Relaxed surfaces of Sc2ReSi2 (P4/mbm)

Miller indices refer to the conventional cell with roughly a = 6.5 Å, c = 3.9 Å. A slab's termination, or an adsorbate's site, needn't be the most stable one. Unless it was free, the lattice is the bulk crystal's, which may come from another functional.

A (211) slab (20 Re, 40 Sc and 40 Si atoms), relaxed in r2SCAN:
100
Lattice="10.0149 0 0 4.5052 14.1534 0 0 0 26.5633" pbc="T T F"
Re 1.072 1.881 8.127
Si 4.422 4.109 8.344
Sc 6.581 5.745 8.328
Si 11.264 5.769 8.309
Sc 13.932 12.777 8.299
Si 8.564 12.902 8.317
Sc 3.856 1.509 8.446
Si 11.697 11.19 8.404
Si 8.595 1.348 8.62
Sc 10.919 8.646 8.586
Sc 9.22 3.925 8.662
Sc 6.632 10.95 8.66
Si 5.698 8.426 8.751
Si 6.359 13.715 8.807
Re 6.566 2.855 8.933
Si 9.127 6.562 8.887
Re 3.76 9.963 8.928
Sc 3.592 6.654 9.079
Sc 10.923 13.761 9.051
Re 2.08 3.672 9.418
Re 9.583 11.203 9.79
Sc 8.115 8.441 10.439
Sc 0.859 1.266 10.629
Si 13.123 13.896 10.64
Si 5.495 1.514 10.668
Si 5.83 6.859 10.681
Si 2.733 8.59 10.686
Re 5.229 12.398 10.825
Sc 5.121 4.321 10.917
Re 7.95 5.358 10.872
Sc 12.372 11.37 10.949
Sc 10.864 6.539 11.033
Sc 8.149 13.615 11.041
Si 3.268 2.241 11.227
Si 10.161 3.981 11.171
Si 7.429 11.07 11.157
Si 10.516 9.32 11.253
Sc 7.904 2.319 11.353
Sc 5.152 9.437 11.359
Re 11 13.866 12.133
Re 3.797 6.884 12.23
Sc 2.359 4.124 12.904
Sc 9.633 11.195 12.916
Si 10.138 2.44 13.03
Si 6.992 4.22 12.976
Si 7.407 9.522 12.983
Si 4.236 11.318 12.962
Sc 6.694 6.993 13.185
Re 9.497 8.112 13.25
Sc 13.891 14.065 13.175
Re 2.268 1.07 13.314
Sc 5.071 2.19 13.378
Sc 12.394 9.271 13.388
Si 11.642 6.742 13.533
Si 4.773 4.963 13.587
Si 12.034 12.018 13.602
Sc 6.637 12.14 13.647
Si 8.863 13.814 13.58
Sc 9.407 5.058 13.659
Re 7.968 2.299 14.334
Re 5.27 9.47 14.43
Sc 3.862 6.863 15.211
Sc 11.119 13.899 15.204
Si 8.497 6.941 15.336
Si 5.754 14.016 15.31
Si 11.62 5.202 15.392
Si 8.842 12.266 15.406
Sc 0.901 2.643 15.53
Sc 8.121 9.72 15.522
Sc 6.644 4.861 15.646
Sc 3.898 11.966 15.615
Re 3.815 3.824 15.691
Re 11.042 10.938 15.738
Si 9.032 0.593 15.878
Si 5.935 2.323 15.882
Si 6.271 7.668 15.896
Sc 10.907 7.916 15.934
Si 3.147 9.44 15.923
Sc 3.65 0.741 16.124
Re 6.687 12.133 16.773
Re 9.685 5.51 17.145
Sc 8.173 2.529 17.484
Sc 5.347 9.574 17.512
Re 5.2 6.328 17.631
Re 12.51 13.373 17.635
Si 2.638 2.62 17.676
Si 6.067 0.756 17.812
Si 9.911 9.621 17.757
Sc 2.546 5.257 17.901
Si 3.17 7.834 17.944
Sc 9.638 12.386 17.904
Sc 0.846 0.536 17.978
Sc 7.909 7.674 18.117
Sc 5.185 3.437 18.235
Si 7.343 5.074 18.219
Si 7.707 10.434 18.246
Si 4.573 12.145 18.159
Si 10.516 3.414 18.254
Sc 12.353 10.558 18.265
Re 10.693 7.301 18.436

A (211) slab (10 Re, 20 Sc and 20 Si atoms), relaxed in r2SCAN with the first 17 atoms held:
50
Lattice="7.594 0 0 3.6331 9.3327 0 0 0 25.8074" pbc="T T F"
Re 2.643 5.956 11.359
Sc 4.621 3.704 12.115
Si 6.177 8.048 12.223
Si 5.351 1.007 12.266
Re 7.43 2.481 12.526
Sc 3.472 8.723 12.461
Sc 7.428 5.572 12.591
Si 1.915 3.956 12.785
Si 4.722 6.247 12.828
Sc 2.645 1.258 12.936
Re 8.256 8.339 13.692
Sc 2.64 6.086 14.448
Si 0.564 1.098 14.556
Si 3.37 3.389 14.599
Sc 5.452 1.773 14.793
Re 5.45 4.864 14.858
Sc 5.447 7.954 14.923
Si 2.611 3.329 7.586
Si 5.35 5.664 7.642
Sc 4.692 8.304 7.561
Sc 7.38 3.948 7.815
Sc 3.79 0.868 7.919
Si 9.406 8.416 7.998
Si 1.185 1.574 8.142
Re 7.255 7.167 8.173
Sc 2.656 5.823 8.297
Re 4.597 3.672 9.026
Sc 6.645 1.293 9.711
Si 8.149 5.666 9.895
Si 3.333 7.963 9.908
Re 1.874 0.044 10.107
Sc 5.432 6.348 10.185
Sc 1.795 3.172 10.285
Si 3.93 1.599 10.432
Si 6.686 3.85 10.482
Sc 8.27 8.221 10.597
Si 7.557 6.362 15.132
Sc 8.179 3.703 15.166
Si 10.287 8.631 15.153
Re 2.392 1.672 16.333
Sc 8.166 8.472 16.754
Re 3.59 7.144 16.872
Si 6.242 3.401 17.008
Sc 3.674 4.263 17.11
Si 9.075 5.783 17.159
Sc 7.246 0.814 17.363
Si 4.596 1.67 17.535
Sc 6.28 6.05 17.489
Si 5.524 8.679 17.497
Re 8.701 3.232 17.659

A (201) slab (10 Re, 20 Sc and 20 Si atoms), relaxed in r2SCAN:
50
Lattice="6.5291 0 0 0 10.1385 0 0 0 26.1846" pbc="T T F"
Si 5.541 2.963 7.477
Si 4.253 8.032 7.477
Sc 5.45 0.204 7.749
Sc 4.344 5.273 7.749
Sc 1.174 4.592 8.434
Sc 2.091 9.662 8.434
Re 3.318 2.576 8.484
Re 6.476 7.646 8.484
Si 0.887 1.888 8.619
Si 2.378 6.958 8.619
Si 4.112 0.788 9.928
Si 5.682 5.857 9.928
Sc 5.404 3.08 10.244
Sc 4.389 8.149 10.244
Re 6.522 0.165 10.486
Re 3.272 5.234 10.486
Sc 2.081 2.446 10.983
Sc 1.184 7.515 10.983
Si 0.848 4.769 11.229
Si 2.417 9.839 11.229
Si 4.104 3.754 12.432
Si 5.689 8.824 12.432
Sc 4.41 0.975 12.731
Sc 5.384 6.044 12.731
Re 0 3.212 13.092
Re 3.265 8.282 13.092
Sc 1.145 0.381 13.453
Sc 2.119 5.45 13.453
Si 2.425 2.67 13.753
Si 0.84 7.74 13.753
Si 5.681 1.656 14.955
Si 4.112 6.725 14.955
Sc 4.449 3.979 15.201
Sc 5.345 9.048 15.201
Re 3.258 1.191 15.699
Re 0.007 6.26 15.699
Sc 1.125 3.345 15.941
Sc 2.14 8.414 15.941
Si 0.847 0.567 16.256
Si 2.417 5.637 16.256
Si 5.643 4.536 17.565
Si 4.151 9.606 17.565
Re 3.212 3.848 17.7
Re 0.053 8.918 17.7
Sc 5.355 1.832 17.751
Sc 4.438 6.902 17.751
Sc 2.185 1.152 18.435
Sc 1.08 6.221 18.435
Si 0.988 3.462 18.708
Si 2.276 8.531 18.708

A (001) slab (6 Re, 12 Sc and 12 Si atoms), relaxed in r2SCAN with the first 10 atoms held:
30
Lattice="6.5291 0 0 0 6.5291 0 0 0 24.5953" pbc="T T F"
Sc 2.116 1.149 11.328
Sc 5.38 2.116 11.328
Sc 1.149 4.413 11.328
Sc 4.413 5.38 11.328
Re 0 0 13.267
Si 4.111 0.846 13.267
Si 0.846 2.418 13.267
Re 3.265 3.265 13.267
Si 5.683 4.111 13.267
Si 2.418 5.683 13.267
Sc 2.111 1.154 7.513
Sc 5.375 2.111 7.513
Sc 1.154 4.418 7.513
Sc 4.418 5.375 7.513
Re 0 0 9.372
Si 4.105 0.84 9.384
Si 0.84 2.425 9.384
Re 3.265 3.265 9.372
Si 5.689 4.105 9.384
Si 2.425 5.689 9.384
Sc 2.114 1.151 15.229
Sc 5.378 2.114 15.229
Sc 1.151 4.416 15.229
Sc 4.416 5.378 15.229
Re 0 0 16.78
Re 3.265 3.265 16.78
Si 4.143 0.878 17.195
Si 0.878 2.386 17.195
Si 5.651 4.143 17.195
Si 2.386 5.651 17.195

A (111) slab (8 Re, 16 Sc and 16 Si atoms), relaxed in r2SCAN with the first 16 atoms held:
40
Lattice="7.594 0 0 1.9805 7.3312 0 0 0 26.448" pbc="T T F"
Sc 4.626 6.449 11.299
Si 2.544 4.855 11.629
Sc 1.814 2.25 12.344
Re 4.623 3.54 12.344
Sc 7.433 4.83 12.344
Re 9.411 7.206 12.344
Si 6.703 2.225 13.059
Sc 4.621 0.631 13.389
Si 1.915 0.066 13.829
Si 5.351 5.497 13.829
Sc 2.645 4.933 14.268
Si 8.158 3.339 14.598
Sc 7.428 0.734 15.313
Re 2.643 2.024 15.313
Sc 5.452 3.314 15.313
Re 7.43 5.689 15.313
Sc 8.508 3.607 7.592
Si 7.342 1.224 7.906
Si 5.903 3.103 7.906
Sc 4.611 0.623 8.308
Si 4.467 6.328 8.619
Re 1.783 1.352 9.386
Sc 3.821 3.763 9.366
Re 6.558 5.034 9.386
Sc 1.823 6.373 9.366
Si 1.092 3.744 10.111
Sc 6.601 2.147 10.435
Si 3.878 1.574 10.84
Si 7.318 6.999 10.84
Si 4.775 0.749 16.053
Sc 4.675 6.487 16.253
Si 3.4 4.027 16.821
Si 1.968 5.898 16.821
Sc 8.317 3.461 17.223
Si 6.238 1.869 17.824
Re 0.832 0.564 17.941
Re 5.549 4.322 17.941
Sc 3.354 1.757 18.165
Sc 7.359 6.445 18.165
Si 4.349 6.237 18.836

A (301) slab (12 Re, 24 Sc and 24 Si atoms), relaxed in r2SCAN:
60
Lattice="6.5291 0 0 0 13.3412 0 0 0 25.7608" pbc="T T F"
Si 4.071 12.491 7.582
Sc 5.384 7.993 7.733
Si 4.202 5.599 7.847
Sc 1.288 12.477 7.753
Re 3.211 10.333 8.049
Si 0.832 9.81 8.264
Sc 2.005 7.398 8.49
Sc 4.231 2.844 8.694
Si 5.633 0.536 8.773
Re 6.408 5.402 8.905
Si 2.293 4.72 9.119
Sc 1.159 2.321 9.523
Re 3.206 0.15 9.639
Sc 5.436 11.146 9.69
Si 4.054 8.877 9.788
Si 0.774 13.064 10.345
Re 6.439 8.381 10.413
Sc 4.31 6.187 10.542
Sc 2.051 10.722 10.489
Si 5.626 3.889 10.658
Si 2.34 8.045 11.227
Re 3.208 3.423 11.375
Sc 1.116 5.707 11.378
Sc 5.311 1.232 11.505
Si 4.05 12.25 11.711
Si 0.769 3.062 12.185
Sc 2.024 0.761 12.403
Sc 4.301 9.568 12.512
Re 6.455 11.892 12.458
Si 5.61 7.262 12.57
Sc 1.037 9.126 13.249
Si 2.346 11.432 13.191
Re 3.19 6.802 13.303
Sc 5.288 4.592 13.358
Si 4.034 2.29 13.576
Si 0.785 6.444 14.05
Sc 2.047 4.121 14.256
Re 6.473 1.93 14.386
Sc 4.38 12.987 14.383
Si 5.604 10.649 14.534
Si 2.361 1.464 15.102
Sc 1.046 12.507 15.218
Sc 5.316 7.972 15.272
Re 3.174 10.313 15.348
Si 4.039 5.63 15.416
Si 0.789 9.817 15.972
Re 6.47 5.203 16.121
Sc 2.172 7.548 16.071
Sc 4.423 3.032 16.237
Si 5.558 0.633 16.642
Re 3.143 13.292 16.856
Si 2.369 4.817 16.988
Sc 0.966 2.509 17.067
Sc 5.269 11.296 17.271
Si 4.097 8.884 17.497
Re 6.475 8.361 17.712
Si 0.938 13.095 17.914
Sc 4.553 6.217 18.008
Sc 2.119 10.701 18.028
Si 0.807 6.203 18.178

A (221) slab (12 Re, 24 Sc and 24 Si atoms), relaxed in r2SCAN with the first 24 atoms held:
60
Lattice="9.2336 0 0 4.6168 9.0263 0 0 0 26.7651" pbc="T T F"
Sc 5.3 5.484 11.417
Sc 8.55 5.484 11.417
Si 6.925 7.762 11.381
Si 6.925 3.206 11.454
Sc 6.925 0.621 12.005
Re 4.617 2.637 12.409
Re 9.234 2.637 12.409
Si 10.345 7.15 12.409
Si 12.739 7.15 12.409
Sc 11.542 4.653 12.813
Si 2.308 2.069 13.364
Si 6.925 6.538 13.437
Sc 5.3 8.817 13.401
Sc 8.55 8.817 13.401
Sc 6.925 3.954 13.988
Si 5.729 1.457 14.393
Si 8.122 1.457 14.393
Re 4.617 5.97 14.393
Re 9.234 5.97 14.393
Sc 11.542 7.986 14.797
Si 11.542 5.401 15.348
Si 2.308 0.844 15.421
Sc 3.933 3.123 15.384
Sc 9.917 3.123 15.384
Si 11.542 5.612 7.508
Sc 3.985 7.717 7.65
Sc 9.866 7.717 7.65
Sc 2.308 3.033 8.087
Si 1.13 0.534 8.425
Si 3.486 0.534 8.425
Re 4.54 5.227 8.709
Re 9.31 5.227 8.709
Sc 6.925 7.086 8.834
Si 6.925 4.452 9.124
Si 11.542 8.966 9.373
Sc 5.298 2.126 9.513
Sc 8.553 2.126 9.513
Sc 11.542 6.358 10.075
Si 3.505 3.829 10.442
Si 10.345 3.829 10.442
Re 4.633 8.276 10.4
Re 9.217 8.276 10.4
Sc 2.308 1.32 10.815
Sc 6.925 7.294 15.931
Si 5.717 4.799 16.362
Si 8.133 4.799 16.362
Re 4.646 0.354 16.465
Re 9.205 0.354 16.465
Sc 6.925 2.249 16.747
Sc 3.924 6.503 17.33
Sc 9.926 6.503 17.33
Si 11.542 8.7 17.358
Si 2.308 4.176 17.665
Sc 2.308 1.544 17.977
Re 4.74 3.483 18.1
Re 9.111 3.483 18.1
Si 5.745 8.14 18.303
Si 8.105 8.14 18.303
Sc 6.925 5.696 18.733
Si 6.925 3.109 19.173
